Relaxed point defects in Sn7Hf5O24 (P1)

Each is one defect in a periodic cell, named by the atoms that it adds and removes. Nearby atoms may have rearranged, and its site needn't be the most stable one. Unless it was free, the lattice is the bulk crystal's, which may come from another functional.

O in place of one Hf atom (Hf14O73Sn21, charge +3, atomic moments summing to 2.5 μB), loosely relaxed in r2SCAN+rVV10:
108
Lattice="-6.4536 -1.0653 -9.0827 -4.3822 -5.6743 9.0827 -10.2578 6.738 0.0016" pbc="T T T"
O -10.371 1.434 -8.851
Sn -7.39 -0.797 -7.771
Hf -12.558 3.35 -7.32
O -14.524 3.524 -6.795
O -12.242 1.401 -6.551
O -9.549 1.273 -6.307
O -7.196 -0.453 -5.773
O -4.39 -0.665 -5.473
O -9.083 -2.72 -5.335
O -12.451 3.959 -5.275
O -11.264 -0.859 -5.077
Sn -5.775 0.786 -4.823
Hf -14.438 4.189 -4.763
Sn -12.898 0.856 -4.68
O -16.425 3.657 -4.645
O -11.203 -2.062 -4.528
O -14.401 2.087 -4.363
O -7.298 2.056 -4.42
Hf -16.399 1.57 -4.311
Hf -9.287 1.556 -4.303
Sn -7.632 -1.771 -4.242
O -11.289 1.633 -3.779
O -9.061 -0.358 -3.601
O -13.371 -0.589 -3.287
O -6.267 -0.55 -3.28
O -11.165 -2.032 -3.235
O -14.239 4.386 -2.742
O -8.317 -2.552 -2.448
O -11.394 4.167 -2.433
O -16.307 2.151 -2.257
O -9.205 2.094 -2.239
Hf -18.29 2.265 -1.755
Sn -12.808 5.574 -1.763
O -10.031 -5.021 -1.71
Sn -16.664 -1.131 -1.735
Sn -9.495 -1 -1.693
O -13.193 1.712 -1.663
Hf -11.202 2.27 -1.729
O -6.117 1.739 -1.613
O -11.121 0.121 -1.399
O -18.197 0.164 -1.405
Hf -13.115 -0.38 -1.255
Hf -5.967 -0.372 -1.28
O -4.01 0.189 -1.344
Sn -14.734 2.985 -1.289
Sn -11.533 -3.853 -1.154
Sn -7.673 2.992 -1.248
O -15.113 -0.253 -0.768
O -1.063 -0.209 -0.76
O -7.967 -0.196 -0.727
O -12.858 -2.328 -0.63
O -5.855 -2.29 -0.608
O -9.088 4.423 -0.583
O -10.152 -2.475 -0.406
O -13.318 4.225 -0.285
O -7.813 -4.252 0.251
O -10.97 2.444 0.271
O -15.215 2.241 0.591
O -12.013 -4.52 0.687
O -20.059 0.227 0.735
O -8.11 2.279 0.659
O -13.019 0.219 0.768
O -5.918 0.188 0.82
Sn -6.38 -3.059 1.237
Sn -13.398 -3.017 1.291
Sn -15.034 0.318 1.266
Sn -7.93 0.351 1.305
Sn -9.586 3.679 1.286
O -17.027 -0.201 1.406
O -9.934 -0.164 1.351
O -14.939 -1.767 1.649
O -2.957 -0.219 1.579
O -11.142 4.948 1.611
Sn -8.283 -5.626 1.734
Hf -2.924 -2.37 1.714
Hf -9.894 -2.272 1.715
O -7.883 -1.741 1.663
Sn -4.409 1.167 1.676
Sn -11.467 1.103 1.758
O -11.869 -2.122 2.242
O -4.871 -2.23 2.272
O -9.657 -4.149 2.405
O -12.857 2.542 2.432
O -6.906 -4.369 2.733
O -10.086 2.343 2.773
O -14.846 0.59 3.277
O -7.678 0.607 3.313
O -11.994 0.367 3.616
O -9.814 -1.64 3.743
Hf -11.783 -1.52 4.324
Sn -13.396 1.78 4.26
O -13.775 -2.054 4.412
O -6.914 -2.066 4.364
O -4.64 -3.615 4.537
Hf -6.629 -4.214 4.705
Sn -15.313 -0.781 4.759
Sn -8.373 -0.678 4.775
O -8.623 -4.06 5.295
O -11.934 2.778 5.259
O -16.708 0.661 5.454
O -9.725 0.72 5.472
O -13.926 0.465 5.758
O -11.592 -1.31 6.341
O -8.802 -1.479 6.628
O -6.514 -3.414 6.677
Hf -8.548 -3.372 7.274
Hf -13.702 0.627 7.776
O -10.675 -1.425 8.829

O in place of one Hf atom (Hf14O73Sn21, charge +1, atomic moments summing to 2.5 μB), loosely relaxed in r2SCAN+rVV10:
108
Lattice="-6.4536 -1.0653 -9.0827 -4.3822 -5.6743 9.0827 -10.2578 6.738 0.0016" pbc="T T T"
O -10.396 1.424 -8.836
Sn -7.393 -0.77 -7.783
Hf -12.548 3.342 -7.314
O -14.517 3.519 -6.792
O -12.24 1.398 -6.551
O -9.546 1.268 -6.313
O -7.183 -0.42 -5.785
O -4.402 -0.676 -5.476
O -8.905 -2.841 -5.392
O -12.435 3.962 -5.28
O -11.266 -0.808 -5.077
Sn -5.755 0.808 -4.828
Hf -14.417 4.184 -4.754
Sn -12.872 0.797 -4.691
O -16.403 3.656 -4.626
O -11.215 -2.074 -4.492
O -14.37 2.066 -4.387
O -7.296 2.07 -4.43
Sn -7.621 -1.754 -4.264
Hf -16.374 1.558 -4.298
Hf -9.285 1.554 -4.311
O -11.288 1.638 -3.777
O -9.014 -0.34 -3.613
O -13.416 -0.581 -3.277
O -6.239 -0.538 -3.3
O -11.152 -2.049 -3.129
O -14.226 4.367 -2.741
O -8.281 -2.553 -2.461
O -11.393 4.162 -2.431
O -16.27 2.137 -2.25
O -9.211 2.115 -2.247
Sn -9.528 -1.024 -1.755
Hf -18.257 2.271 -1.754
Sn -12.808 5.582 -1.756
Sn -16.657 -1.137 -1.729
O -13.194 1.716 -1.651
Hf -11.208 2.273 -1.73
O -9.985 -5.021 -1.644
O -6.133 1.742 -1.636
O -11.124 0.137 -1.398
O -18.168 0.158 -1.365
O -4.05 0.17 -1.384
Hf -13.116 -0.381 -1.267
Hf -6.009 -0.374 -1.286
Sn -14.726 3 -1.263
Sn -11.522 -3.838 -1.21
Sn -7.68 2.994 -1.244
O -15.112 -0.255 -0.759
O -8.016 -0.178 -0.767
O -1.035 -0.239 -0.756
O -12.872 -2.327 -0.643
O -5.881 -2.291 -0.63
O -9.087 4.434 -0.566
O -10.168 -2.461 -0.423
O -13.293 4.22 -0.292
O -7.795 -4.254 0.256
O -10.956 2.456 0.269
O -15.22 2.251 0.6
O -11.977 -4.489 0.668
O -8.129 2.286 0.665
O -20.05 0.224 0.764
O -13.026 0.215 0.762
O -5.963 0.245 0.78
Sn -13.401 -3.036 1.273
Sn -6.389 -3.035 1.265
Sn -15.034 0.329 1.276
Sn -7.966 0.347 1.283
Sn -9.599 3.697 1.299
O -17.019 -0.215 1.407
O -2.945 -0.171 1.411
O -9.975 -0.142 1.361
O -14.934 -1.771 1.642
O -7.938 -1.736 1.558
Sn -8.259 -5.617 1.746
Hf -9.919 -2.263 1.695
Hf -3.028 -2.311 1.734
Sn -4.425 1.127 1.699
O -11.157 4.968 1.687
Sn -11.507 1.138 1.761
O -4.901 -2.072 2.132
O -11.893 -2.115 2.241
O -9.632 -4.127 2.405
O -12.91 2.545 2.405
O -6.855 -4.41 2.729
O -10.108 2.363 2.783
O -14.836 0.584 3.286
O -7.695 0.578 3.301
O -12.015 0.385 3.616
O -9.834 -1.623 3.732
Hf -11.798 -1.499 4.321
Sn -13.404 1.83 4.278
O -7.089 -2.206 4.359
O -13.779 -2.054 4.407
Hf -6.489 -4.198 4.728
O -4.628 -3.7 4.737
Sn -15.304 -0.769 4.772
Sn -8.372 -0.695 4.783
O -8.597 -3.991 5.258
O -11.883 2.697 5.315
O -16.731 0.63 5.452
O -9.735 0.702 5.47
O -13.894 0.441 5.773
O -11.598 -1.308 6.344
O -8.816 -1.49 6.644
O -6.541 -3.546 6.794
Hf -8.541 -3.388 7.29
Hf -13.678 0.646 7.779
O -10.678 -1.435 8.836

O in place of one Hf atom (Hf14O73Sn21, charge -1, atomic moments summing to 0.9 μB), loosely relaxed in r2SCAN+rVV10:
108
Lattice="-6.4536 -1.0653 -9.0827 -4.3822 -5.6743 9.0827 -10.2578 6.738 0.0016" pbc="T T T"
O -10.422 1.408 -8.822
Sn -7.368 -0.751 -7.81
Hf -12.536 3.351 -7.317
O -14.519 3.518 -6.809
O -12.235 1.42 -6.57
O -9.53 1.273 -6.308
O -7.223 -0.432 -5.776
O -4.442 -0.711 -5.489
O -11.052 -0.75 -5.355
O -9.411 -2.467 -5.319
O -12.471 3.976 -5.283
O -10.744 -2.071 -4.922
Sn -5.765 0.788 -4.791
Hf -14.467 4.165 -4.769
Sn -12.884 0.8 -4.733
O -16.486 3.647 -4.653
O -14.396 2.068 -4.414
O -7.312 2.056 -4.414
Sn -7.685 -1.746 -4.25
Hf -16.38 1.499 -4.306
Hf -9.299 1.539 -4.297
O -11.303 1.596 -3.779
O -9.024 -0.324 -3.537
O -6.264 -0.581 -3.293
O -13.392 -0.531 -3.313
O -14.237 4.362 -2.768
O -8.29 -2.599 -2.479
O -11.264 -2.107 -2.475
O -11.422 4.171 -2.475
O -16.259 2.109 -2.274
O -9.228 2.164 -2.258
Sn -16.598 -1.156 -1.75
Hf -18.249 2.249 -1.751
Sn -12.808 5.623 -1.821
Sn -9.614 -1.128 -1.721
O -13.184 1.702 -1.67
Hf -11.224 2.296 -1.726
O -9.968 -5.026 -1.616
O -6.169 1.719 -1.622
O -18.134 0.136 -1.401
Sn -11.493 -3.735 -1.25
Hf -12.98 -0.474 -1.337
Hf -6.049 -0.396 -1.279
O -4.081 0.125 -1.342
O -11.066 0.234 -1.287
Sn -14.714 2.976 -1.291
Sn -7.685 3.001 -1.246
O -15.035 -0.283 -0.796
O -1.013 -0.277 -0.772
O -8.055 -0.245 -0.762
O -5.901 -2.33 -0.665
O -9.083 4.449 -0.571
O -12.918 -2.319 -0.505
O -13.278 4.221 -0.342
O -10.054 -2.519 -0.228
O -7.752 -4.298 0.254
O -10.991 2.516 0.281
O -11.97 -4.495 0.639
O -15.195 2.235 0.579
O -8.159 2.277 0.646
O -12.985 0.232 0.735
O -20.02 0.215 0.768
O -5.981 0.242 0.771
Sn -14.988 0.3 1.216
Sn -13.398 -3.067 1.311
Sn -6.385 -3.052 1.259
O -2.914 -0.169 1.34
Sn -7.979 0.332 1.274
Sn -9.61 3.723 1.291
O -16.994 -0.207 1.392
O -9.974 -0.14 1.416
Hf -2.972 -2.291 1.648
O -7.914 -1.745 1.616
O -14.935 -1.781 1.657
Sn -4.417 1.103 1.69
O -11.148 4.999 1.718
Sn -8.239 -5.62 1.771
Hf -9.905 -2.269 1.783
Sn -11.499 1.152 1.754
O -4.853 -2.086 1.998
O -11.893 -2.129 2.287
O -9.634 -4.158 2.44
O -12.856 2.623 2.444
O -6.853 -4.401 2.744
O -10.095 2.372 2.769
O -14.773 0.556 3.229
O -7.704 0.602 3.28
O -11.992 0.398 3.617
O -9.84 -1.636 3.804
Hf -11.812 -1.498 4.337
Sn -13.409 1.814 4.267
O -13.803 -2.052 4.414
O -6.885 -2.078 4.385
Hf -6.522 -3.959 4.742
O -4.596 -3.713 4.74
Sn -15.332 -0.729 4.741
Sn -8.265 -0.773 4.768
O -8.643 -4.08 5.329
O -11.887 2.711 5.292
O -16.713 0.697 5.417
O -9.684 0.664 5.446
O -13.87 0.417 5.761
O -11.573 -1.315 6.351
O -8.77 -1.515 6.664
O -6.559 -3.568 6.863
Hf -8.551 -3.429 7.293
Hf -13.665 0.667 7.762
O -10.675 -1.43 8.835

O in place of one Hf atom (Hf14O73Sn21, charge -3, atomic moments summing to 0.9 μB), loosely relaxed in r2SCAN+rVV10:
108
Lattice="-6.4536 -1.0653 -9.0827 -4.3822 -5.6743 9.0827 -10.2578 6.738 0.0016" pbc="T T T"
O -10.436 1.347 -8.797
Sn -7.389 -0.733 -7.804
Hf -12.56 3.402 -7.356
O -14.544 3.564 -6.833
O -12.357 1.539 -6.696
O -9.458 1.337 -6.35
O -7.197 -0.453 -5.772
O -4.443 -0.704 -5.486
O -9.098 -2.722 -5.322
O -11.127 -0.296 -5.301
O -12.463 4.031 -5.319
Sn -12.794 0.753 -4.807
Sn -5.793 0.797 -4.778
Hf -14.431 4.158 -4.776
O -10.27 -2.572 -4.583
O -16.423 3.629 -4.631
O -14.339 2.051 -4.455
O -7.388 2.013 -4.426
Hf -9.465 1.43 -4.345
Hf -16.316 1.503 -4.31
Sn -7.632 -1.774 -4.229
O -11.378 1.775 -3.728
O -8.974 -0.347 -3.524
O -6.235 -0.594 -3.277
O -13.45 -0.492 -3.321
O -14.21 4.341 -2.773
O -8.27 -2.61 -2.447
O -11.391 -2.008 -2.357
O -11.395 4.232 -2.447
O -16.243 2.106 -2.268
O -9.248 2.163 -2.286
Sn -16.603 -1.157 -1.767
Hf -18.244 2.235 -1.761
Sn -12.816 5.635 -1.821
Sn -9.645 -1.146 -1.75
Hf -11.232 2.336 -1.718
O -9.976 -5.002 -1.631
O -13.178 1.7 -1.625
O -6.181 1.718 -1.628
Hf -12.917 -0.51 -1.388
O -18.15 0.126 -1.406
Sn -11.511 -3.7 -1.252
Hf -6.062 -0.386 -1.254
O -4.091 0.12 -1.349
O -11.035 0.287 -1.296
Sn -14.698 2.977 -1.282
Sn -7.71 2.996 -1.283
O -15.026 -0.293 -0.821
O -8.073 -0.265 -0.766
O -1.033 -0.243 -0.772
O -5.882 -2.324 -0.664
O -9.094 4.459 -0.588
O -13.016 -2.346 -0.512
O -13.27 4.237 -0.341
O -10.048 -2.523 -0.211
O -7.746 -4.287 0.247
O -11.009 2.527 0.304
O -11.96 -4.482 0.625
O -15.193 2.235 0.578
O -8.21 2.266 0.6
O -12.967 0.199 0.718
O -20.032 0.245 0.757
O -5.99 0.245 0.777
Sn -14.971 0.297 1.188
Sn -13.417 -3.052 1.291
Sn -6.374 -3.043 1.263
O -16.998 -0.15 1.349
Sn -7.985 0.335 1.261
Sn -9.611 3.722 1.283
O -2.923 -0.16 1.41
O -9.977 -0.141 1.419
O -14.953 -1.763 1.632
O -7.912 -1.747 1.616
Hf -2.967 -2.278 1.673
O -11.128 5.011 1.671
Sn -8.25 -5.601 1.774
Hf -9.907 -2.263 1.783
Sn -11.506 1.14 1.754
Sn -4.461 1.107 1.819
O -4.842 -2.087 2.01
O -11.892 -2.12 2.258
O -12.874 2.591 2.424
O -9.64 -4.151 2.45
O -6.861 -4.388 2.745
O -10.108 2.379 2.773
O -14.764 0.549 3.212
O -7.758 0.612 3.26
O -12.003 0.358 3.608
O -9.856 -1.654 3.816
Hf -11.854 -1.57 4.321
Sn -13.385 1.795 4.261
O -13.841 -2.076 4.396
O -6.911 -2.087 4.389
Hf -6.548 -3.953 4.749
Sn -15.328 -0.726 4.737
O -4.614 -3.8 4.766
Sn -8.273 -0.761 4.759
O -8.66 -4.09 5.346
O -11.853 2.688 5.285
O -16.731 0.694 5.408
O -9.701 0.663 5.44
O -13.866 0.416 5.762
O -11.581 -1.321 6.326
O -8.795 -1.532 6.648
O -6.571 -3.57 6.868
Hf -8.555 -3.425 7.333
Hf -13.689 0.682 7.764
O -10.695 -1.43 8.801

O in place of one Hf atom (Hf14O73Sn21, charge -5, atomic moments summing to 0.9 μB), loosely relaxed in r2SCAN+rVV10:
108
Lattice="-6.4536 -1.0653 -9.0827 -4.3822 -5.6743 9.0827 -10.2578 6.738 0.0016" pbc="T T T"
O -10.406 1.433 -8.85
Sn -7.436 -0.837 -7.832
Hf -12.482 3.382 -7.329
O -14.447 3.512 -6.844
O -12.214 1.501 -6.645
O -9.472 1.367 -6.337
O -7.22 -0.448 -5.784
O -4.389 -0.723 -5.522
O -10.982 -0.509 -5.293
O -12.39 4.012 -5.308
O -9.186 -2.808 -5.037
Sn -12.68 0.728 -4.792
Sn -5.785 0.726 -4.825
Hf -14.4 4.126 -4.801
O -16.333 3.566 -4.611
O -14.229 2.009 -4.475
Hf -16.197 1.378 -4.394
O -7.312 2.003 -4.412
Sn -7.631 -1.889 -4.33
Hf -9.33 1.45 -4.309
O -11.291 1.728 -3.754
O -8.925 -0.355 -3.518
O -13.359 -0.582 -3.347
O -6.226 -0.634 -3.324
O -14.187 4.356 -2.822
O -11.01 -2.357 -2.747
O -11.232 4.232 -2.516
O -8.084 -2.582 -2.363
O -16.135 2.094 -2.29
O -9.258 2.143 -2.258
Sn -9.566 -1.165 -1.761
Hf -18.121 2.216 -1.811
Sn -12.767 5.556 -1.761
O -9.882 -5.009 -1.7
Sn -16.592 -1.223 -1.704
O -13.211 1.59 -1.728
O -6.155 1.708 -1.684
Hf -11.322 2.386 -1.69
O -18.091 0.11 -1.353
O -11.092 0.148 -1.447
O -4.072 0.095 -1.432
Sn -11.436 -3.775 -1.302
Hf -13.022 -0.455 -1.347
Hf -6.061 -0.403 -1.295
Sn -14.617 2.991 -1.266
Sn -7.711 2.941 -1.249
O -15.037 -0.331 -0.761
O -0.968 -0.239 -0.84
O -8.05 -0.249 -0.736
O -12.846 -2.349 -0.616
O -5.715 -2.279 -0.587
O -12.913 3.904 -0.622
O -9.023 4.456 -0.604
O -10.077 -2.516 -0.277
O -7.709 -4.256 0.228
O -10.816 2.371 0.23
O -15.241 2.21 0.546
O -11.911 -4.503 0.594
O -12.949 0.142 0.693
O -20.009 0.289 0.69
O -5.967 0.316 0.688
O -8.135 2.267 0.676
Sn -13.345 -3.074 1.236
O -2.937 -0.075 1.202
Sn -14.916 0.339 1.249
Sn -6.302 -3.044 1.263
O -10.008 -0.189 1.329
Sn -9.613 3.746 1.267
O -16.947 -0.169 1.374
Sn -7.967 0.334 1.36
O -14.863 -1.757 1.628
O -7.911 -1.774 1.589
Sn -8.234 -5.615 1.711
Hf -9.891 -2.282 1.728
Sn -11.509 1.16 1.748
O -10.923 5.085 1.742
Sn -4.395 1.086 1.752
O -11.857 -2.151 2.261
O -5.05 -1.993 2.31
O -13.015 2.357 2.321
O -9.617 -4.17 2.423
O -6.873 -4.389 2.752
O -10.294 2.542 2.764
O -6.846 0.138 3.175
O -14.809 0.579 3.263
O -8.758 0.875 3.362
O -11.906 0.319 3.644
O -9.774 -1.743 3.802
Hf -4.654 -1.534 4.156
Sn -13.324 1.895 4.204
Hf -11.768 -1.557 4.332
O -13.739 -2.065 4.406
O -6.753 -2.107 4.576
O -4.645 -3.65 4.664
Sn -8.257 -0.756 4.724
Sn -15.239 -0.736 4.731
Hf -6.617 -4.144 4.758
O -8.635 -4.096 5.276
O -11.754 2.638 5.289
O -16.678 0.668 5.449
O -9.689 0.611 5.59
O -13.827 0.531 5.714
O -11.565 -1.364 6.354
O -8.738 -1.569 6.638
O -6.537 -3.63 6.854
Hf -8.529 -3.465 7.315
Hf -13.631 0.677 7.742
O -10.658 -1.491 8.834

O in place of one Sn atom (Hf15O73Sn20, charge +2, atomic moments summing to 1.6 μB), loosely relaxed in r2SCAN+rVV10:
108
Lattice="-6.4536 -1.0653 -9.0827 -4.3822 -5.6743 9.0827 -10.2578 6.738 0.0016" pbc="T T T"
O -10.389 1.405 -8.806
Sn -7.42 -0.715 -7.898
Hf -12.563 3.405 -7.34
O -14.561 3.555 -6.794
O -12.298 1.532 -6.616
O -9.506 1.316 -6.325
O -7.359 -0.2 -5.881
O -4.515 -0.703 -5.489
O -11.392 -0.67 -5.428
O -12.501 4.042 -5.256
O -8.83 -2.919 -5.168
Sn -12.86 0.798 -4.785
Sn -5.796 0.79 -4.752
O -16.834 3.634 -4.847
Hf -14.421 4.179 -4.785
O -7.71 -2.394 -4.589
O -14.469 2.093 -4.448
O -7.32 2.079 -4.412
Hf -16.395 1.369 -4.32
Hf -9.293 1.547 -4.316
O -11.306 1.65 -3.799
O -9.175 -0.391 -3.594
O -13.346 -0.56 -3.307
O -6.326 -0.51 -3.307
O -14.299 4.382 -2.778
O -10.934 -2.364 -2.741
O -11.447 4.173 -2.47
O -9.235 2.134 -2.26
O -16.26 2.151 -2.342
O -8.117 -2.524 -2.158
Sn -12.844 5.606 -1.817
Sn -16.622 -1.196 -1.727
Sn -9.603 -1.092 -1.706
O -13.219 1.737 -1.669
Hf -18.226 2.177 -1.706
Hf -11.227 2.28 -1.748
O -9.961 -5.024 -1.631
O -6.149 1.737 -1.623
O -18.139 0.115 -1.371
O -4.093 0.141 -1.399
O -11.143 0.174 -1.365
Sn -11.465 -3.719 -1.252
Hf -13.12 -0.371 -1.286
Hf -6.095 -0.394 -1.332
Sn -14.751 2.995 -1.291
Sn -7.692 2.983 -1.259
O -15.126 -0.219 -0.766
O -1.056 -0.246 -0.813
O -8.071 -0.199 -0.744
O -12.866 -2.269 -0.592
O -5.821 -2.28 -0.553
O -9.085 4.441 -0.596
O -13.299 4.231 -0.346
O -10.072 -2.476 -0.248
O -7.714 -4.266 0.277
O -11.033 2.514 0.273
O -11.974 -4.449 0.609
O -15.17 2.294 0.629
O -8.171 2.278 0.635
O -20.052 0.251 0.744
O -13.033 0.245 0.763
O -5.969 0.243 0.773
Sn -13.389 -3.01 1.268
Sn -6.315 -3.014 1.312
Sn -15.031 0.35 1.27
Sn -7.953 0.352 1.29
Sn -9.59 3.697 1.259
O -2.942 -0.202 1.449
O -17.03 -0.147 1.432
O -9.956 -0.142 1.401
Hf -13.066 4.404 1.599
O -11.101 5.028 1.617
O -14.944 -1.74 1.654
O -7.853 -1.732 1.676
Sn -11.494 1.126 1.744
Sn -8.287 -5.573 1.773
Hf -9.876 -2.255 1.772
Sn -4.455 1.135 1.769
O -11.867 -2.105 2.272
O -4.711 -2.122 2.323
O -12.876 2.578 2.427
O -9.636 -4.13 2.47
O -6.869 -4.338 2.79
O -10.118 2.382 2.754
O -14.823 0.616 3.285
O -7.803 0.633 3.317
O -11.966 0.414 3.64
O -9.785 -1.648 3.814
Hf -11.779 -1.5 4.325
Sn -13.403 1.819 4.267
O -13.781 -2.036 4.414
O -6.67 -1.988 4.443
Hf -4.75 -1.494 4.35
O -4.612 -3.582 4.663
Hf -6.617 -4.135 4.792
Sn -8.258 -0.77 4.789
Sn -15.3 -0.75 4.763
O -8.608 -3.999 5.282
O -11.897 2.696 5.323
O -16.728 0.679 5.414
O -9.698 0.622 5.482
O -13.917 0.483 5.764
O -11.581 -1.318 6.346
O -8.737 -1.508 6.665
O -6.536 -3.535 6.823
Hf -8.545 -3.426 7.347
Hf -13.678 0.66 7.776
O -10.677 -1.448 8.837

O in place of one Sn atom (Hf15O73Sn20, charge -2), loosely relaxed in r2SCAN+rVV10:
108
Lattice="-6.4536 -1.0653 -9.0827 -4.3822 -5.6743 9.0827 -10.2578 6.738 0.0016" pbc="T T T"
O -10.363 1.364 -8.864
Sn -7.402 -0.714 -7.801
Hf -12.371 3.497 -7.328
O -14.478 3.598 -6.834
O -12.294 1.569 -6.668
O -9.483 1.283 -6.321
O -7.179 -0.446 -5.788
O -11.418 -0.658 -5.502
O -4.385 -0.675 -5.494
O -9.232 -2.671 -5.281
O -12.439 4.1 -5.309
Sn -12.809 0.768 -4.799
Sn -5.758 0.784 -4.779
Hf -14.427 4.161 -4.786
O -16.424 3.643 -4.673
O -14.348 2.054 -4.44
O -7.29 2.062 -4.414
Sn -7.689 -1.806 -4.309
Hf -16.345 1.505 -4.327
Hf -9.286 1.55 -4.324
O -11.276 1.686 -3.831
O -9.064 -0.36 -3.627
O -13.268 -0.613 -3.342
O -6.277 -0.587 -3.304
O -10.961 -2.363 -2.749
O -14.249 4.312 -2.735
O -8.173 -2.561 -2.434
O -11.413 4.136 -2.39
O -16.278 2.127 -2.298
O -9.171 2.141 -2.259
Sn -16.624 -1.151 -1.789
Sn -9.59 -1.126 -1.766
Hf -18.263 2.25 -1.762
O -13.172 1.743 -1.673
Hf -11.166 2.208 -1.736
Sn -12.847 5.513 -1.668
O -9.98 -5.011 -1.621
O -6.129 1.705 -1.642
O -11.084 0.162 -1.475
O -18.159 0.159 -1.406
Sn -11.492 -3.716 -1.277
Hf -6.05 -0.403 -1.286
O -4.089 0.099 -1.337
Sn -14.732 2.92 -1.299
Sn -7.637 3.009 -1.245
Hf -13.179 -0.35 -1.146
O -15.1 -0.216 -1.047
O -8.048 -0.252 -0.764
O -1.04 -0.286 -0.728
O -12.91 -2.341 -0.633
O -5.822 -2.339 -0.563
O -9.036 4.46 -0.571
O -10.118 -2.45 -0.264
O -13.388 4.155 -0.2
O -7.859 -4.163 0.247
O -10.945 2.519 0.258
O -11.95 -4.467 0.618
O -15.512 2.092 0.575
O -8.162 2.272 0.616
O -12.843 0.198 0.686
O -5.979 0.231 0.766
O -20.037 0.254 0.786
O -16.918 0.092 1.114
Sn -13.377 -3.029 1.257
Sn -6.419 -2.982 1.301
Sn -7.976 0.364 1.272
O -15.616 0.859 1.302
Sn -9.549 3.726 1.289
O -2.944 -0.152 1.39
O -9.955 -0.122 1.421
Hf -9.915 -2.232 1.747
O -14.873 -1.851 1.703
O -7.904 -1.695 1.658
Sn -11.525 1.154 1.74
Sn -4.457 1.173 1.74
O -11.104 5.002 1.66
Sn -8.306 -5.51 1.754
Hf -2.853 -2.257 1.803
O -4.849 -2.159 2.271
O -11.863 -2.132 2.283
O -9.702 -4.127 2.443
O -12.903 2.597 2.445
O -6.991 -4.271 2.765
O -10.12 2.39 2.757
O -7.771 0.626 3.28
O -12.082 0.382 3.604
O -15.178 0.932 3.726
O -9.787 -1.643 3.794
Hf -11.778 -1.492 4.315
Hf -4.799 -1.479 4.348
Sn -13.443 1.819 4.293
O -6.733 -2.087 4.416
O -13.773 -2.015 4.447
Hf -6.47 -4.313 4.725
O -4.586 -3.507 4.757
Sn -8.235 -0.764 4.781
Sn -15.311 -0.73 4.844
O -8.556 -4.11 5.275
O -11.888 2.714 5.271
O -9.716 0.65 5.374
O -16.819 0.601 5.607
O -13.828 0.434 5.853
O -11.56 -1.326 6.333
O -8.799 -1.582 6.592
O -6.503 -3.602 6.786
Hf -8.49 -3.456 7.27
Hf -13.668 0.675 7.818
O -10.659 -1.394 8.833

O in place of one Sn atom (Hf15O73Sn20, charge -4), loosely relaxed in r2SCAN+rVV10:
108
Lattice="-6.4536 -1.0653 -9.0827 -4.3822 -5.6743 9.0827 -10.2578 6.738 0.0016" pbc="T T T"
O -10.434 1.429 -8.874
Sn -7.389 -0.715 -7.764
Hf -12.581 3.433 -7.319
O -14.552 3.485 -6.834
O -12.314 1.523 -6.689
O -9.595 1.337 -6.356
O -7.402 -0.445 -5.823
O -4.271 -0.796 -5.552
O -11.433 -0.687 -5.493
O -9.219 -2.755 -5.282
O -12.47 3.974 -5.281
Sn -12.809 0.78 -4.833
Hf -14.502 4.215 -4.773
O -16.461 3.587 -4.716
Hf -9.207 1.486 -4.357
O -14.35 2.026 -4.433
O -7.408 2.14 -4.369
Sn -7.666 -1.75 -4.348
Hf -16.335 1.533 -4.332
O -11.296 1.636 -3.803
O -9.159 -0.414 -3.611
O -13.331 -0.556 -3.328
O -6.344 -0.884 -3.151
O -11.055 -2.372 -2.752
O -14.19 4.357 -2.746
O -8.309 -2.651 -2.483
O -11.417 4.153 -2.412
O -16.246 2.147 -2.282
O -9.224 2.1 -2.254
Sn -9.6 -1.166 -1.763
Sn -16.634 -1.143 -1.75
Hf -11.21 2.231 -1.791
Hf -18.246 2.254 -1.764
Sn -12.824 5.6 -1.742
O -9.983 -5.025 -1.634
O -13.211 1.722 -1.648
O -6.173 1.73 -1.624
O -18.166 0.129 -1.404
O -11.145 0.123 -1.404
Sn -11.493 -3.732 -1.254
Hf -13.121 -0.39 -1.318
Hf -6.06 -0.389 -1.349
Sn -14.722 3.017 -1.263
Sn -7.693 2.996 -1.284
O -4.059 0.108 -1.182
O -8.07 -0.266 -0.781
O -1.039 -0.252 -0.752
O -15.12 -0.195 -0.777
O -12.875 -2.263 -0.583
O -5.847 -2.296 -0.573
O -9.096 4.43 -0.611
O -10.111 -2.486 -0.276
O -13.309 4.224 -0.261
O -7.664 -4.322 0.213
O -11.005 2.445 0.243
O -12.046 -4.492 0.577
O -15.173 2.284 0.631
O -8.193 2.252 0.592
O -20.054 0.19 0.742
O -13.043 0.25 0.741
O -6.019 0.23 0.789
Sn -13.427 -3.042 1.246
Sn -9.613 3.671 1.249
Sn -6.382 -3.039 1.265
O -9.993 -0.127 1.327
Sn -15.04 0.348 1.259
Sn -7.999 0.32 1.253
O -2.965 -0.175 1.385
O -17.025 -0.14 1.374
O -14.944 -1.734 1.607
O -7.906 -1.747 1.63
O -11.127 4.959 1.612
Sn -4.473 1.134 1.703
Sn -8.331 -5.574 1.803
Hf -9.922 -2.305 1.784
Hf -2.873 -2.26 1.753
Sn -11.52 1.115 1.765
O -9.633 -4.124 2.147
O -11.927 -2.116 2.24
O -4.855 -2.133 2.259
O -12.894 2.58 2.43
O -6.87 -4.341 2.762
O -10.126 2.35 2.75
O -14.846 0.598 3.273
O -7.798 0.624 3.274
O -12.059 0.367 3.604
O -9.828 -1.515 3.75
Hf -11.816 -1.616 4.324
Hf -4.738 -1.517 4.312
Sn -13.428 1.808 4.274
O -13.85 -2.036 4.41
O -6.721 -1.976 4.394
O -4.703 -3.645 4.65
Hf -6.75 -4.134 4.765
Sn -15.344 -0.769 4.774
Sn -8.282 -0.735 4.78
O -8.683 -3.407 5.063
O -11.882 2.66 5.284
O -16.636 0.675 5.491
O -9.667 0.703 5.48
O -8.596 -4.779 5.625
O -13.916 0.468 5.776
O -11.572 -1.294 6.34
O -8.716 -1.422 6.716
O -6.555 -3.527 6.815
Hf -8.577 -3.461 7.239
Hf -13.69 0.673 7.793
O -10.711 -1.411 8.827
